Relaxed structures: P63/mmc V2AlC(0001) on Fm-3m ZrC(100)

14 cells of V2AlC(0001) on 9 of ZrC(100), with [10-10] along [011]; the film is strained by +3.8% and −4.5% in the plane and +0.4% along its normal. The learned potential PET-MAD placed the film on the substrate, for up to three pairs of terminations. DFT then relaxed up to 6 Å on each side of the interface, with the rest of the substrate held and the rest of the film rigid, and the same atoms of each slab alone.

The interface (28 Al, 73 C, 56 V and 45 Zr atoms), relaxed in r2SCAN+rVV10:
202
Lattice="-9.9815 0 0 -3.3272 -9.9815 0 0 0 35.84" pbc="T T F"
C -11.647 -8.321 6.586
C -8.319 -8.321 6.586
C -4.992 -8.321 6.586
C -8.319 -4.994 6.586
C -4.992 -4.994 6.586
C -1.665 -4.994 6.586
C -8.319 -1.667 6.586
C -4.992 -1.667 6.586
C -1.665 -1.667 6.586
Zr -9.984 -6.655 6.662
Zr -6.657 -6.655 6.662
Zr -3.33 -6.655 6.662
Zr -9.984 -3.328 6.662
Zr -6.657 -3.328 6.662
Zr -3.33 -3.328 6.662
Zr -6.657 -0.001 6.662
Zr -3.33 -0.001 6.662
Zr -0.003 -0.001 6.662
C -9.985 -6.656 8.916
C -6.657 -6.656 8.916
C -3.33 -6.656 8.916
C -9.985 -3.329 8.916
C -6.657 -3.329 8.916
C -3.33 -3.329 8.916
C -6.657 -0.002 8.916
C -3.33 -0.002 8.916
C -0.003 -0.002 8.916
Zr -11.647 -8.317 8.954
Zr -8.319 -8.317 8.954
Zr -4.992 -8.317 8.954
Zr -8.319 -4.99 8.954
Zr -4.992 -4.99 8.954
Zr -1.665 -4.99 8.954
Zr -8.319 -1.663 8.954
Zr -4.992 -1.663 8.954
Zr -1.665 -1.663 8.954
C -11.645 -8.318 11.275
C -8.318 -8.318 11.275
C -4.991 -8.318 11.275
Zr -9.982 -6.654 11.275
Zr -6.654 -6.654 11.275
Zr -3.327 -6.654 11.275
C -8.318 -4.991 11.275
C -4.991 -4.991 11.275
C -1.664 -4.991 11.275
Zr -9.982 -3.327 11.275
Zr -6.654 -3.327 11.275
Zr -3.327 -3.327 11.275
C -8.318 -1.664 11.275
C -4.991 -1.664 11.275
C -1.664 -1.664 11.275
Zr -6.654 0 11.275
Zr -3.327 0 11.275
Zr 0 0 11.275
Zr -11.642 -8.325 13.53
Zr -8.319 -8.314 13.538
Zr -11.636 -5.004 13.525
Zr -8.32 -1.667 13.544
C -6.682 -9.976 13.64
Zr -4.995 -8.33 13.6
C -6.676 -6.655 13.645
C -3.288 -6.662 13.631
Zr -8.319 -4.986 13.556
Zr -4.974 -4.981 13.614
C -3.302 -3.352 13.634
Zr -4.994 -1.659 13.639
Zr -1.661 -1.691 13.629
C -9.958 -0.005 13.644
C -10.006 -9.971 13.706
C -9.971 -6.66 13.7
C -9.963 -3.348 13.714
C -6.68 -3.322 13.681
Zr -3.383 -6.674 15.862
Zr -6.554 -6.649 15.869
Zr -6.548 -3.331 15.932
Zr -3.339 -3.321 15.905
Zr -3.305 -0.034 15.872
Zr -0.127 -0.014 15.884
C -4.986 -8.297 15.966
Zr -9.928 -6.695 15.992
C -4.952 -5.034 15.976
Zr -10.056 -3.333 16.013
C -1.683 -1.63 15.991
Zr -6.643 -0.002 15.998
C -4.983 -1.722 16.075
C -8.333 -8.346 16.688
C -8.249 -5.1 16.714
C -11.599 -8.259 16.754
C -11.496 -5.107 16.755
C -8.381 -1.464 16.808
V -4.988 -8.222 18.126
V -4.795 -5.274 18.155
V -1.893 -1.174 18.203
V -12.4 -9.591 18.28
V -10.007 -8.238 18.327
V -12.204 -6.77 18.26
V -7.62 -6.813 18.289
V -9.805 -5.274 18.339
V -4.598 -2.427 18.283
V -7.748 -9.577 18.363
V -7.315 -4.085 18.371
V -2.108 -3.969 18.367
V -9.417 -2.383 18.418
V -6.963 -1.198 18.421
C -5.764 -6.766 19.248
C -5.963 -9.613 19.299
C -3.343 -8.179 19.328
C -3.133 -5.345 19.376
C -5.521 -3.918 19.378
C -2.901 -2.476 19.392
C -10.241 -1.016 19.436
C -10.924 -9.64 19.527
C -10.701 -6.756 19.496
C -10.483 -3.871 19.514
C -5.263 -1.06 19.488
C -8.368 -8.207 19.563
C -8.158 -5.369 19.573
C -7.869 -2.533 19.573
V -4.318 -9.557 20.498
V -6.622 -8.166 20.507
V -4.098 -6.742 20.453
V -6.404 -5.359 20.543
V -3.858 -3.893 20.526
V -3.562 -1.027 20.535
V -9.303 -9.617 20.621
V -11.71 -8.155 20.584
V -9.085 -6.757 20.616
V -11.476 -5.313 20.602
V -8.858 -3.908 20.645
V -6.184 -2.502 20.608
V -1.252 -2.429 20.578
V -8.613 -1.033 20.635
Al -12.64 -9.534 22.728
Al -7.65 -9.534 22.728
Al -10.026 -8.108 22.728
Al -5.035 -8.108 22.728
Al -7.412 -6.682 22.728
Al -2.421 -6.682 22.728
Al -9.789 -5.256 22.728
Al -4.798 -5.256 22.728
Al -7.174 -3.83 22.728
Al -2.184 -3.83 22.728
Al -9.551 -2.404 22.728
Al -4.56 -2.404 22.728
Al -6.937 -0.978 22.728
Al -1.946 -0.978 22.728
V -9.313 -9.569 24.882
V -4.323 -9.569 24.882
V -11.69 -8.143 24.882
V -6.699 -8.143 24.882
V -9.076 -6.717 24.882
V -4.085 -6.717 24.882
V -11.452 -5.291 24.882
V -6.462 -5.291 24.882
V -8.838 -3.865 24.882
V -3.848 -3.865 24.882
V -6.224 -2.439 24.882
V -1.233 -2.439 24.882
V -8.601 -1.013 24.882
V -3.61 -1.013 24.882
C -10.972 -9.58 26.02
C -5.981 -9.58 26.02
C -8.358 -8.154 26.02
C -3.367 -8.154 26.02
C -10.735 -6.728 26.02
C -5.744 -6.728 26.02
C -8.12 -5.302 26.02
C -3.129 -5.302 26.02
C -10.497 -3.876 26.02
C -5.506 -3.876 26.02
C -7.883 -2.45 26.02
C -2.892 -2.45 26.02
C -10.259 -1.024 26.02
C -5.268 -1.024 26.02
V -12.63 -9.593 27.144
V -7.639 -9.593 27.144
V -10.016 -8.167 27.144
V -5.025 -8.167 27.144
V -7.402 -6.741 27.144
V -2.411 -6.741 27.144
V -9.778 -5.315 27.144
V -4.787 -5.315 27.144
V -7.164 -3.889 27.144
V -2.173 -3.889 27.144
V -9.54 -2.463 27.144
V -4.55 -2.463 27.144
V -6.926 -1.038 27.144
V -1.935 -1.038 27.144
Al -9.291 -9.617 29.35
Al -4.3 -9.617 29.35
Al -11.668 -8.191 29.35
Al -6.677 -8.191 29.35
Al -9.053 -6.765 29.35
Al -4.063 -6.765 29.35
Al -11.43 -5.339 29.35
Al -6.439 -5.339 29.35
Al -8.816 -3.913 29.35
Al -3.825 -3.913 29.35
Al -6.202 -2.487 29.35
Al -1.211 -2.487 29.35
Al -8.578 -1.061 29.35
Al -3.587 -1.061 29.35

The strained slab of P63/mmc V2AlC(0001) alone (28 Al, 28 C and 56 V atoms), relaxed in r2SCAN+rVV10:
112
Lattice="-9.9815 0 0 -3.3272 -9.9815 0 0 0 24" pbc="T T F"
V -12.584 -9.755 6.498
V -7.593 -9.755 6.498
V -9.97 -8.33 6.498
V -4.979 -8.33 6.498
V -7.356 -6.904 6.498
V -2.365 -6.904 6.498
V -9.732 -5.478 6.498
V -4.742 -5.478 6.498
V -7.118 -4.052 6.498
V -2.127 -4.052 6.498
V -9.495 -2.626 6.498
V -4.504 -2.626 6.498
V -6.881 -1.2 6.498
V -1.89 -1.2 6.498
C -10.926 -9.725 7.555
C -5.935 -9.725 7.555
C -8.312 -8.299 7.555
C -3.321 -8.299 7.555
C -10.689 -6.873 7.555
C -5.698 -6.873 7.555
C -8.074 -5.447 7.555
C -3.084 -5.447 7.555
C -10.451 -4.021 7.555
C -5.46 -4.021 7.555
C -7.837 -2.595 7.555
C -2.846 -2.595 7.555
C -10.213 -1.169 7.555
C -5.223 -1.169 7.555
V -9.267 -9.703 8.711
V -4.276 -9.703 8.711
V -11.643 -8.277 8.711
V -6.652 -8.277 8.711
V -9.029 -6.851 8.711
V -4.038 -6.851 8.711
V -11.405 -5.425 8.711
V -6.415 -5.425 8.711
V -8.791 -3.999 8.711
V -3.8 -3.999 8.711
V -6.177 -2.574 8.711
V -1.186 -2.574 8.711
V -8.553 -1.147 8.711
V -3.563 -1.147 8.711
Al -12.6 -9.646 10.877
Al -7.609 -9.646 10.877
Al -9.985 -8.22 10.877
Al -4.995 -8.22 10.877
Al -7.371 -6.794 10.877
Al -2.381 -6.794 10.877
Al -9.748 -5.368 10.877
Al -4.757 -5.368 10.877
Al -7.134 -3.942 10.877
Al -2.143 -3.942 10.877
Al -9.51 -2.516 10.877
Al -4.52 -2.516 10.877
Al -6.896 -1.091 10.877
Al -1.905 -1.091 10.877
V -9.273 -9.681 13.031
V -4.282 -9.681 13.031
V -11.649 -8.255 13.031
V -6.659 -8.255 13.031
V -9.035 -6.829 13.031
V -4.044 -6.829 13.031
V -11.412 -5.403 13.031
V -6.421 -5.403 13.031
V -8.797 -3.978 13.031
V -3.807 -3.978 13.031
V -6.183 -2.551 13.031
V -1.193 -2.551 13.031
V -8.56 -1.126 13.031
V -3.569 -1.126 13.031
C -10.931 -9.692 14.169
C -5.941 -9.692 14.169
C -8.317 -8.267 14.169
C -3.326 -8.267 14.169
C -10.694 -6.841 14.169
C -5.703 -6.841 14.169
C -8.08 -5.415 14.169
C -3.089 -5.415 14.169
C -10.456 -3.989 14.169
C -5.465 -3.989 14.169
C -7.842 -2.563 14.169
C -2.851 -2.563 14.169
C -10.219 -1.137 14.169
C -5.228 -1.137 14.169
V -12.589 -9.706 15.294
V -7.598 -9.706 15.294
V -9.975 -8.28 15.294
V -4.984 -8.28 15.294
V -7.361 -6.854 15.294
V -2.37 -6.854 15.294
V -9.737 -5.428 15.294
V -4.747 -5.428 15.294
V -7.123 -4.002 15.294
V -2.132 -4.002 15.294
V -9.5 -2.576 15.294
V -4.509 -2.576 15.294
V -6.886 -1.15 15.294
V -1.895 -1.15 15.294
Al -9.25 -9.729 17.5
Al -4.26 -9.729 17.5
Al -11.627 -8.303 17.5
Al -6.636 -8.303 17.5
Al -9.013 -6.878 17.5
Al -4.022 -6.878 17.5
Al -11.389 -5.452 17.5
Al -6.398 -5.452 17.5
Al -8.775 -4.026 17.5
Al -3.784 -4.026 17.5
Al -6.161 -2.6 17.5
Al -1.17 -2.6 17.5
Al -8.537 -1.174 17.5
Al -3.547 -1.174 17.5
